Relaxed crystal structures

Lu(BF4)F2 (P-42m), relaxed in r2SCAN:
{"group": "P-42m", "cell": {"a": 4.252, "c": 6.083}, "sites": [["Lu", "1a", 0, 0, 0], ["B", "1c", 0, 0, 0.5], ["F", "2e", 0.5, 0, 0], ["F", "4n", 0.1834, 0.1834, 0.3583]]}

LuAlF6 (I4/m), relaxed in r2SCAN:
{"group": "I4/m", "cell": {"a": 5.507, "c": 7.863}, "sites": [["Al", "2a", 0, 0, 0], ["Lu", "2b", 0, 0, 0.5], ["F", "4e", 0, 0, 0.2294], ["F", "8h", 0.2642, 0.1936, 0]]}

LuAlF6 (C2/m), relaxed in r2SCAN:
{"group": "C2/m", "cell": {"a": 9.452, "b": 5.559, "c": 5.454, "beta": 125.31}, "sites": [["Al", "2a", 0, 0, 0], ["Lu", "2d", 0, 0.5, 0.5], ["F", "4i", 0.2284, 0, 0.3005], ["F", "8j", 0.9641, 0.2294, 0.1924]]}
